Relaxed structures from a DFT study of the asymmetric 78.6° tilt grain boundary about [110], (0 0 1)/(-7 7 2) in CsCl-type NiAl

They can include metastable forms and reference structures, such as a clean host or a free molecule. Learned potentials proposed many of the starting structures, and made any amorphous part.

A form of the boundary (168 Al and 168 Ni atoms), relaxed in r2SCAN:
336
Lattice="4.05 0 0.0012 0 20.3506 0.0138 0.0268 1.5234 48.612" pbc="T T T"
Al 3.038 1.009 0
Al 1.013 3.031 0.003
Al 3.039 5.059 0.001
Ni 1.014 1.004 1.436
Ni 3.039 3.021 1.433
Ni 1.014 5.053 1.427
Ni 3.039 7.097 1.421
Ni 1.013 9.149 1.421
Ni 3.037 11.213 1.427
Ni 1.011 13.261 1.42
Ni 3.037 15.297 1.425
Ni 1.012 17.322 1.429
Ni 3.037 19.339 1.43
Al 1.015 7.091 2.837
Al 3.039 9.156 2.826
Al 1.013 11.219 2.834
Al 3.039 0.996 2.88
Al 1.014 3.017 2.874
Al 3.039 5.043 2.856
Al 3.037 13.273 2.853
Al 1.012 15.303 2.865
Al 3.037 17.325 2.873
Al 1.013 19.337 2.878
Ni 3.04 7.084 4.245
Ni 1.014 9.145 4.235
Ni 1.014 0.984 4.316
Ni 3.04 2.992 4.313
Ni 1.015 5.036 4.284
Ni 3.038 11.229 4.252
Ni 1.011 13.292 4.287
Ni 3.036 15.327 4.31
Ni 1.012 17.337 4.309
Ni 3.038 19.335 4.325
Al 3.039 9.145 5.617
Al 1.013 11.229 5.629
Al 3.04 5.023 5.696
Al 1.015 7.081 5.654
Al 3.036 13.301 5.697
Al 1.012 15.343 5.746
Al 3.039 0.973 5.796
Al 1.015 2.985 5.753
Al 3.038 17.347 5.788
Al 1.014 19.337 5.8
Ni 1.015 9.148 7.004
Ni 3.039 11.23 7.003
Ni 1.016 5.033 7.121
Ni 3.041 7.064 7.069
Ni 1.01 13.315 7.101
Ni 3.04 2.988 7.194
Ni 3.037 15.34 7.198
Ni 1.015 0.96 7.278
Ni 1.013 17.355 7.261
Ni 3.04 19.327 7.307
Al 3.04 9.127 8.357
Al 1.014 11.243 8.379
Al 3.041 5.039 8.534
Al 1.016 7.101 8.462
Al 1.016 2.999 8.625
Al 3.033 13.289 8.566
Al 3.04 1.004 8.743
Al 1.013 15.349 8.651
Al 3.039 17.319 8.759
Al 1.015 19.313 8.792
Ni 1.016 9.213 9.736
Ni 3.042 11.146 9.695
Ni 1.016 5.093 9.939
Ni 3.041 7.033 9.876
Ni 1.005 13.294 9.861
Ni 3.042 3.131 10.061
Ni 3.039 15.265 10.085
Ni 1.015 0.952 10.24
Ni 3.04 19.344 10.248
Ni 1.017 17.296 10.298
Al 3.041 9.157 11.011
Al 1.016 11.278 11.116
Al 1.016 7.16 11.276
Al 1.016 3.127 11.391
Ni 3.032 12.971 11.356
Al 3.041 1.062 11.649
Al 3.041 5.178 11.579
Al 1.016 15.044 11.604
Al 3.042 17.306 11.657
Al 1.016 19.398 11.969
Ni 3.041 7.473 12.535
Ni 1.017 9.289 12.572
Ni 1.016 1.38 12.968
Ni 3.042 3.132 13.021
Al 3.045 10.721 13.019
Ni 1.019 17.218 13.189
Ni 1.022 12.015 13.333
Al 3.047 13.342 13.625
Al 1.019 4.352 13.704
Ni 1.021 14.601 13.929
Ni 3.046 5.627 14.063
Al 1.02 7.219 14.109
Al 3.046 15.972 14.052
Al 3.046 18.576 14.312
Al 3.045 1.071 14.6
Ni 3.045 8.72 14.568
Ni 1.022 19.904 14.624
Al 1.021 10.079 14.897
Ni 1.021 2.406 15.227
Ni 3.047 11.48 15.283
Al 3.047 3.826 15.55
Al 1.022 12.848 15.591
Ni 3.047 14.281 15.834
Ni 1.02 5.384 15.884
Al 1.022 15.645 16.03
Al 3.048 6.806 16.161
Ni 3.047 16.953 16.36
Al 1.022 18.306 16.404
Ni 1.023 8.193 16.479
Ni 3.047 19.676 16.548
Al 3.049 9.596 16.844
Al 1.024 0.681 16.891
Ni 3.049 2.039 17.146
Ni 1.024 11.006 17.195
Al 1.025 3.488 17.487
Al 3.05 12.429 17.509
Ni 3.05 4.938 17.79
Ni 1.025 13.846 17.784
Al 1.026 6.346 18.143
Al 3.05 15.207 18.071
Ni 1.025 16.629 18.259
Ni 3.051 7.757 18.47
Al 3.051 18.006 18.512
Ni 1.028 19.346 18.722
Al 1.027 9.153 18.789
Al 3.053 20.705 18.943
Ni 3.053 10.568 19.118
Ni 1.028 1.719 19.214
Al 1.028 11.999 19.435
Al 3.053 3.114 19.475
Ni 1.03 4.499 19.783
Ni 3.053 13.406 19.753
Al 1.028 14.82 20.02
Al 3.054 5.909 20.105
Ni 3.054 16.232 20.267
Ni 1.028 7.319 20.427
Al 1.029 17.597 20.522
Al 3.054 8.734 20.751
Ni 3.054 18.973 20.783
Al 1.03 20.338 21
Ni 1.03 10.152 21.055
Ni 3.055 1.353 21.252
Al 3.055 11.569 21.382
Al 1.03 2.733 21.513
Ni 1.03 12.996 21.69
Ni 3.055 4.102 21.793
Al 3.055 14.413 21.98
Al 1.031 5.504 22.087
Ni 1.032 15.817 22.268
Ni 3.056 6.903 22.393
Al 3.056 17.196 22.531
Al 1.031 8.323 22.705
Ni 1.031 18.585 22.788
Ni 3.056 9.739 23.018
Al 3.056 19.956 23.043
Ni 1.032 0.972 23.284
Al 1.032 11.157 23.33
Al 3.057 2.343 23.543
Ni 3.057 12.584 23.633
Ni 1.032 3.713 23.808
Al 1.032 13.997 23.945
Al 3.058 5.106 24.08
Ni 3.058 15.409 24.249
Ni 1.034 6.499 24.362
Al 1.034 16.801 24.531
Al 3.059 7.91 24.666
Ni 3.059 18.194 24.803
Ni 1.035 9.323 24.978
Al 1.034 19.564 25.067
Al 3.06 10.75 25.281
Ni 3.06 20.935 25.327
Al 1.035 1.951 25.568
Ni 1.035 12.169 25.593
Ni 3.061 3.323 25.823
Al 3.06 13.584 25.906
Al 1.035 4.711 26.08
Ni 1.035 15.004 26.218
Ni 3.06 6.09 26.343
Al 3.061 16.403 26.524
Al 1.036 7.494 26.631
Ni 1.037 17.805 26.817
Ni 3.062 8.911 26.921
Al 3.062 19.174 27.098
Al 1.037 10.338 27.229
Ni 1.036 20.554 27.359
Al 3.062 1.569 27.611
Ni 3.062 11.755 27.556
Ni 1.037 2.934 27.828
Al 1.038 13.174 27.86
Al 3.063 4.31 28.089
Ni 3.063 14.588 28.184
Ni 1.038 5.675 28.344
Al 1.038 15.998 28.506
Al 3.063 7.088 28.591
Ni 3.062 17.408 28.828
Ni 1.038 8.502 28.858
Al 1.038 18.793 29.136
Al 3.064 9.908 29.176
Ni 3.064 20.188 29.396
Ni 1.039 11.339 29.493
Al 1.039 1.202 29.668
Al 3.065 12.754 29.822
Ni 3.064 2.561 29.889
Al 1.04 3.901 30.099
Ni 1.04 14.15 30.141
Ni 3.067 5.278 30.352
Al 1.041 6.7 30.54
Al 3.066 15.561 30.468
Ni 3.066 8.061 30.827
Ni 1.042 16.969 30.821
Al 1.042 9.479 31.102
Al 3.067 18.419 31.124
Ni 3.067 10.902 31.416
Ni 1.042 19.868 31.465
Al 3.068 21.226 31.72
Al 1.042 12.311 31.767
Ni 1.045 2.231 32.063
Ni 3.068 13.714 32.132
Al 3.069 3.601 32.207
Ni 1.045 4.954 32.251
Al 1.044 15.101 32.45
Al 3.07 6.262 32.581
Ni 3.071 16.524 32.727
Ni 1.045 7.626 32.777
Al 3.07 9.059 33.02
Al 1.045 18.081 33.061
Ni 1.044 10.427 33.328
Ni 3.07 19.501 33.384
Al 3.07 11.828 33.714
Ni 3.07 2.003 33.987
Ni 1.046 13.188 34.043
Al 1.046 20.836 34.011
Al 1.046 3.331 34.299
Al 3.072 14.688 34.502
Ni 1.046 16.28 34.548
Al 1.046 5.935 34.559
Ni 3.071 7.306 34.682
Al 3.072 17.555 34.907
Al 1.045 8.565 34.986
Ni 3.07 9.892 35.278
Ni 3.073 4.689 35.422
Al 1.047 11.187 35.592
Ni 1.049 18.775 35.59
Ni 3.076 20.527 35.643
Ni 3.074 12.618 36.039
Ni 1.05 14.434 36.076
Al 3.075 2.509 36.642
Al 1.05 4.601 36.954
Al 3.075 6.863 37.007
Al 1.05 16.729 37.032
Al 1.051 20.846 36.962
Al 3.075 18.78 37.22
Ni 1.059 8.936 37.255
Al 3.075 14.748 37.335
Al 3.075 10.629 37.495
Al 1.05 12.75 37.6
Ni 3.075 4.611 38.313
Ni 1.051 2.563 38.363
Ni 3.076 20.955 38.371
Ni 1.052 6.642 38.526
Ni 1.05 18.776 38.55
Ni 3.087 8.613 38.75
Ni 1.05 14.874 38.735
Ni 3.076 16.814 38.672
Ni 1.05 10.762 38.916
Ni 3.075 12.694 38.875
Al 3.077 2.594 39.819
Al 1.052 4.588 39.852
Al 1.051 20.903 39.868
Al 3.078 6.558 39.96
Al 1.058 8.618 40.045
Al 3.076 18.909 39.986
Al 3.076 14.806 40.149
Al 1.051 16.868 40.077
Al 3.077 10.664 40.232
Al 1.051 12.78 40.254
Ni 1.052 2.58 41.304
Ni 3.078 4.552 41.35
Ni 3.077 20.948 41.333
Ni 1.054 6.567 41.413
Ni 1.051 18.919 41.417
Ni 3.081 8.593 41.51
Ni 1.051 14.843 41.542
Ni 3.075 16.875 41.49
Ni 1.053 10.677 41.608
Ni 3.077 12.759 41.607
Al 3.078 2.57 42.811
Al 1.054 4.56 42.823
Al 1.052 20.934 42.815
Al 3.079 6.564 42.865
Al 1.055 8.606 42.914
Al 1.051 16.884 42.915
Al 3.076 18.922 42.858
Al 3.078 10.678 42.982
Al 1.052 12.762 42.994
Al 3.076 14.826 42.957
Ni 1.053 2.572 44.286
Ni 3.079 4.57 44.302
Ni 1.055 6.58 44.301
Ni 3.08 8.615 44.324
Ni 3.077 16.872 44.327
Ni 1.052 18.915 44.298
Ni 3.077 20.923 44.295
Ni 1.054 10.678 44.359
Ni 3.077 12.762 44.376
Ni 1.052 14.823 44.366
Al 3.079 2.57 45.733
Al 1.054 4.582 45.738
Al 3.08 6.604 45.746
Al 3.077 18.89 45.737
Al 1.053 20.912 45.731
Al 1.055 8.634 45.758
Al 3.079 10.688 45.777
Al 1.053 12.752 45.785
Al 3.077 14.816 45.774
Al 1.052 16.864 45.755
Ni 1.054 2.569 47.181
Ni 3.079 4.586 47.182
Ni 1.055 6.61 47.186
Ni 3.08 8.646 47.191
Ni 1.054 10.694 47.184
Ni 3.078 12.758 47.19
Ni 1.052 14.81 47.19
Ni 3.078 16.854 47.184
Ni 1.053 18.887 47.178
Ni 3.078 20.903 47.175
Al 1.041 8.623 48.61
Al 3.08 10.708 48.61
Al 1.039 12.723 48.613
Al 3.078 14.808 48.613
Al 1.053 16.848 48.61
Al 3.078 18.877 48.608
Al 1.053 20.899 48.611

A form of the boundary (166 Al and 166 Ni atoms), relaxed in r2SCAN:
332
Lattice="4.05 0 -0.0005 0 20.3506 0.0055 0.0137 -9.8657 48.0064" pbc="T T T"
Al 3.032 1.022 -0.001
Al 1.006 3.042 -0.003
Al 3.032 5.077 -0.002
Al 1.006 7.125 0
Al 3.032 9.167 0.003
Al 1.013 11.197 0
Al 3.038 13.239 0.003
Al 1.013 15.287 0.004
Al 3.038 17.322 0.005
Al 1.012 19.342 0.003
Ni 1.013 1.01 1.433
Ni 3.038 3.03 1.425
Ni 1.013 5.063 1.41
Ni 3.037 7.102 1.416
Ni 1.013 9.151 1.429
Ni 3.038 11.193 1.422
Ni 1.013 13.244 1.417
Ni 3.038 15.291 1.419
Ni 1.013 17.323 1.432
Ni 3.038 19.347 1.438
Al 3.038 5.059 2.849
Al 1.013 7.097 2.838
Al 3.038 9.142 2.835
Al 1.013 11.196 2.833
Al 3.038 13.244 2.837
Al 3.038 1.015 2.881
Al 1.013 3.036 2.866
Al 1.013 15.29 2.854
Al 3.038 17.328 2.875
Al 1.013 19.346 2.888
Ni 1.014 1.031 4.319
Ni 3.038 3.044 4.305
Ni 1.013 5.062 4.271
Ni 3.039 7.083 4.254
Ni 1.013 9.134 4.255
Ni 3.038 11.192 4.255
Ni 1.013 13.247 4.253
Ni 3.038 15.289 4.269
Ni 1.013 17.316 4.317
Ni 3.038 19.359 4.343
Al 1.013 11.189 5.646
Al 3.038 5.065 5.729
Al 1.013 7.083 5.686
Al 3.038 9.125 5.65
Al 3.038 13.244 5.657
Al 1.014 15.277 5.713
Al 3.039 17.31 5.737
Al 1.014 -0.992 5.763
Al 3.038 1.047 5.773
Al 1.013 3.061 5.761
Ni 1.013 9.141 7.042
Ni 3.038 11.184 7.033
Ni 3.038 7.096 7.114
Ni 1.014 13.215 7.071
Ni 3.039 -0.976 7.196
Ni 1.013 1.067 7.226
Ni 3.039 3.08 7.233
Ni 1.013 5.079 7.2
Ni 3.039 15.233 7.158
Ni 1.014 17.296 7.182
Al 1.013 7.133 8.528
Al 3.038 9.169 8.461
Al 1.014 11.166 8.486
Al 3.039 13.161 8.475
Al 3.04 17.265 8.532
Al 1.014 -0.952 8.616
Al 3.038 5.126 8.633
Al 1.014 15.205 8.589
Al 3.039 1.074 8.675
Al 1.013 3.085 8.695
Ni 1.012 9.194 9.821
Ni 3.039 11.221 9.843
Ni 1.014 13.058 9.943
Ni 1.017 17.37 9.907
Ni 3.04 -0.997 9.998
Ni 3.037 7.226 9.966
Ni 3.039 14.93 10.016
Ni 3.038 3.15 10.119
Ni 1.013 5.128 10.102
Ni 1.013 1.07 10.166
Al 3.041 17.087 11.141
Al 1.012 7.304 11.283
Al 3.038 9.375 11.296
Al 1.014 14.955 11.354
Al 1.016 -1.045 11.532
Al 3.039 1.145 11.529
Al 3.038 5.237 11.534
Ni 1.014 11.032 11.536
Al 3.038 12.795 11.722
Al 1.013 3.256 11.781
Ni 1.015 16.917 12.605
Ni 3.039 15.193 12.665
Ni 1.013 5.613 12.806
Ni 3.038 7.455 12.83
Ni 1.015 1.233 13.131
Al 1.014 9.101 13.224
Ni 3.039 10.559 13.413
Al 3.04 -2.67 13.574
Ni 1.015 -1.287 13.844
Al 1.015 11.879 13.781
Al 3.04 0.006 13.934
Al 3.04 2.617 14.092
Al 1.015 14.659 14.199
Ni 3.04 13.186 14.254
Ni 1.015 3.864 14.387
Al 3.039 5.516 14.428
Ni 1.015 7.114 14.771
Al 3.04 8.508 15.111
Ni 3.04 15.779 15.054
Al 1.015 17.203 15.289
Ni 1.015 9.922 15.498
Ni 3.04 -1.656 15.681
Al 3.041 11.295 15.803
Al 1.015 -0.248 15.873
Ni 1.016 12.717 16.088
Ni 3.04 1.063 16.18
Al 1.016 2.409 16.203
Ni 3.04 3.805 16.302
Al 1.016 5.234 16.501
Al 3.041 14.004 16.564
Ni 3.041 6.62 16.764
Ni 1.016 15.374 16.83
Al 1.016 8.027 17.108
Al 3.041 -3.534 17.221
Ni 1.016 -2.093 17.513
Ni 3.042 9.442 17.464
Al 1.017 10.841 17.787
Al 3.041 -0.692 17.853
Ni 1.015 0.763 18.049
Ni 3.041 12.196 18.159
Al 3.04 2.161 18.278
Ni 1.015 3.536 18.406
Al 1.017 13.589 18.489
Al 3.04 4.887 18.603
Ni 3.042 14.997 18.822
Ni 1.016 6.237 18.867
Al 3.041 7.615 19.135
Al 1.016 16.41 19.127
Ni 1.016 8.987 19.442
Ni 3.041 -2.527 19.455
Al 1.016 -1.08 19.748
Al 3.041 10.379 19.791
Ni 3.041 0.37 19.998
Ni 1.016 11.768 20.126
Al 1.015 1.756 20.252
Ni 3.04 3.142 20.503
Al 3.042 13.179 20.452
Al 1.016 4.496 20.684
Ni 1.017 14.595 20.772
Ni 3.04 5.851 20.928
Al 3.042 16.013 21.09
Al 1.016 7.218 21.188
Ni 1.017 -2.909 21.39
Ni 3.041 8.571 21.467
Al 3.041 -1.472 21.682
Al 1.016 9.961 21.78
Ni 1.017 -0.049 21.97
Ni 3.042 11.354 22.092
Al 3.041 1.337 22.243
Al 1.016 12.773 22.406
Ni 1.016 2.735 22.498
Al 3.041 4.096 22.747
Ni 3.041 14.189 22.73
Al 1.016 -4.73 23.025
Ni 1.016 5.453 22.976
Al 3.041 6.814 23.229
Ni 3.042 -3.295 23.339
Ni 1.017 8.168 23.503
Al 1.016 -1.87 23.636
Al 3.041 9.56 23.774
Ni 3.041 -0.455 23.952
Ni 1.017 10.953 24.057
Al 1.016 0.938 24.235
Al 3.041 12.368 24.373
Ni 3.041 2.33 24.506
Ni 1.016 13.793 24.67
Al 1.016 3.684 24.78
Al 3.041 -5.123 24.978
Ni 3.042 5.045 25.033
Ni 1.017 -3.691 25.279
Al 1.017 6.402 25.262
Ni 3.042 7.763 25.511
Al 3.042 -2.275 25.603
Al 1.016 9.161 25.766
Ni 1.016 -0.856 25.917
Ni 3.041 10.547 26.039
Al 3.042 0.537 26.229
Al 1.016 11.97 26.327
Ni 1.017 1.927 26.542
Ni 3.041 13.407 26.619
Al 3.042 3.28 26.821
Al 1.016 -5.515 26.919
Ni 1.018 4.647 27.081
Ni 3.04 -4.097 27.237
Al 3.042 6.002 27.325
Ni 1.017 7.356 27.506
Al 1.016 -2.681 27.557
Al 3.043 8.742 27.757
Ni 3.042 -1.27 27.883
Ni 1.017 10.128 28.011
Al 1.017 0.119 28.218
Al 3.042 11.578 28.261
Ni 3.042 1.511 28.567
Ni 1.017 13.025 28.554
Al 3.041 -5.912 28.882
Al 1.017 2.883 28.874
Ni 3.042 4.261 29.142
Ni 1.016 -4.499 29.187
Al 1.018 5.61 29.406
Al 3.041 -3.091 29.52
Ni 3.043 6.962 29.603
Al 1.018 8.337 29.731
Ni 1.016 -1.698 29.85
Ni 3.043 9.735 29.96
Al 3.041 -0.343 30.222
Al 1.017 11.19 30.156
Ni 1.016 1.056 30.545
Ni 3.042 12.591 30.496
Al 1.017 -6.319 30.783
Al 3.042 2.471 30.901
Ni 3.042 -4.876 31.179
Ni 1.017 3.878 31.245
Al 1.017 -3.506 31.446
Al 3.042 5.264 31.508
Ni 1.017 6.693 31.707
Al 3.042 8.089 31.806
Ni 1.018 9.435 31.829
Ni 3.042 -2.219 31.921
Al 3.042 10.746 32.136
Al 1.017 -0.797 32.206
Ni 1.017 12.154 32.328
Ni 3.043 0.576 32.511
Al 3.043 -6.705 32.72
Al 1.018 1.99 32.898
Ni 1.018 -5.281 32.955
Ni 3.043 3.384 33.238
Al 1.018 4.981 33.581
Ni 3.043 6.634 33.622
Al 3.043 -4.161 33.81
Ni 1.018 -2.688 33.756
Al 1.018 7.881 33.917
Al 1.018 10.492 34.075
Al 3.043 -1.381 34.228
Ni 3.043 11.785 34.165
Al 1.018 13.168 34.435
Ni 1.018 -0.061 34.596
Al 3.044 1.397 34.785
Ni 3.043 9.265 34.878
Ni 1.02 3.043 35.179
Ni 3.045 4.885 35.204
Ni 1.019 -4.696 35.345
Ni 3.042 -6.419 35.404
Al 3.044 7.242 36.228
Al 1.02 -2.297 36.287
Ni 3.043 -0.535 36.473
Al 1.019 5.261 36.475
Al 1.019 9.353 36.48
Al 3.042 11.543 36.477
Al 3.044 -4.457 36.655
Al 1.02 1.123 36.713
Al 3.046 3.194 36.726
Al 1.017 -6.589 36.868
Ni 3.045 9.428 37.843
Ni 3.044 5.37 37.907
Ni 1.019 7.348 37.89
Ni 1.019 -4.432 37.993
Ni 1.021 3.272 38.043
Ni 1.017 11.495 38.011
Ni 3.041 -6.872 38.103
Ni 3.044 -2.56 38.066
Ni 1.018 -0.723 38.167
Ni 3.046 1.304 38.188
Al 3.044 7.413 39.314
Al 1.019 9.424 39.334
Al 3.044 -4.707 39.42
Al 1.02 5.372 39.376
Al 3.043 11.45 39.393
Al 1.018 -6.767 39.477
Al 1.019 -2.663 39.534
Al 3.044 -0.668 39.523
Al 1.02 1.329 39.548
Al 3.045 3.365 39.481
Ni 3.043 -6.798 40.827
Ni 3.045 5.419 40.809
Ni 1.019 7.418 40.776
Ni 3.044 9.431 40.783
Ni 1.019 11.474 40.813
Ni 1.019 -4.735 40.851
Ni 3.044 -2.717 40.938
Ni 1.02 3.402 40.895
Ni 1.019 -0.686 40.976
Ni 3.045 1.357 40.967
Al 3.045 7.437 42.249
Al 1.019 9.451 42.236
Al 3.044 11.49 42.246
Al 1.019 -6.812 42.272
Al 3.044 -4.779 42.296
Al 3.045 3.415 42.323
Al 1.02 5.433 42.28
Al 1.019 -2.746 42.352
Al 3.045 -0.691 42.363
Al 1.02 1.373 42.359
Ni 1.019 -8.861 43.666
Ni 3.044 -6.818 43.692
Ni 1.02 -4.791 43.74
Ni 3.045 5.436 43.738
Ni 1.02 7.454 43.704
Ni 3.044 9.467 43.69
Ni 3.045 -2.749 43.756
Ni 1.02 -0.694 43.754
Ni 3.045 1.364 43.754
Ni 1.019 3.415 43.755
Al 3.045 -8.848 45.122
Al 1.02 -6.83 45.134
Al 3.045 7.462 45.144
Al 1.02 9.483 45.128
Al 3.045 -4.792 45.155
Al 1.02 -2.747 45.173
Al 3.045 -0.698 45.176
Al 1.02 1.355 45.174
Al 3.045 3.401 45.171
Al 1.02 5.439 45.16
Ni 1.02 -8.849 46.571
Ni 3.045 -6.825 46.577
Ni 1.02 -4.793 46.59
Ni 3.045 -2.746 46.592
Ni 1.02 -0.695 46.587
Ni 3.045 1.347 46.58
Ni 1.02 3.396 46.594
Ni 3.045 5.435 46.599
Ni 1.02 7.468 46.584
Ni 3.045 9.488 46.576
